Relaxed point defects in Al3NiCu2 (R3m)

Each is one defect in a periodic cell, named by the atoms that it adds and removes. Nearby atoms may have rearranged, and its site needn't be the most stable one. Unless it was free, the lattice is the bulk crystal's, which may come from another functional.

One interstitial H atom (Al24Cu16HNi8), relaxed in r2SCAN with the lattice free:
49
Lattice="4.0169 6.9467 -0.0165 0 -13.8935 0.0331 8.0338 4.6589 -11.7913" pbc="T T T"
Al 8.092 -4.638 -10.963
Al 10.023 -1.135 -10.952
Al 7.936 2.309 -10.979
H 10.023 2.264 -11.037
Al 10.023 5.816 -10.981
Ni 10.023 -3.454 -10.053
Ni 8.011 0.014 -10.059
Ni 10.023 3.452 -10.118
Ni 8.018 -6.933 -10.042
Al 8.022 4.641 -9.353
Al 8.007 -2.305 -9.336
Al 10.023 1.135 -9.262
Al 10.023 8.106 -9.315
Cu 6.006 -8.133 -8.385
Cu 8.016 -4.625 -8.422
Cu 6.006 -1.161 -8.414
Cu 8.013 2.322 -8.438
Cu 6.006 -3.485 -7.583
Cu 8.015 0.002 -7.573
Cu 6.006 3.455 -7.577
Cu 8.014 6.949 -7.589
Al 8.017 -2.319 -6.586
Al 6.006 1.155 -6.572
Al 8.012 4.628 -6.603
Al 6.006 -5.795 -6.545
Al 3.991 -6.943 -5.06
Al 6.006 -3.469 -5.08
Al 4.004 0.004 -5.077
Al 6.006 3.47 -5.087
Ni 3.993 -9.261 -4.161
Ni 6.006 -5.785 -4.156
Ni 4.002 -2.314 -4.177
Ni 6.006 1.164 -4.171
Al 6.006 5.788 -3.508
Al 3.998 -4.625 -3.419
Al 6.006 -1.149 -3.436
Al 3.997 2.322 -3.436
Cu 1.989 -10.401 -2.534
Cu 4.008 -6.946 -2.519
Cu 1.989 -3.456 -2.519
Cu 3.987 0.001 -2.535
Cu 1.989 -5.784 -1.67
Cu 4.005 -2.316 -1.677
Cu 1.989 1.196 -1.69
Cu 3.991 4.63 -1.694
Al 1.989 -1.103 -0.77
Al 1.989 -8.079 -0.683
Al 3.985 -4.64 -0.672
Al 4.01 2.306 -0.688
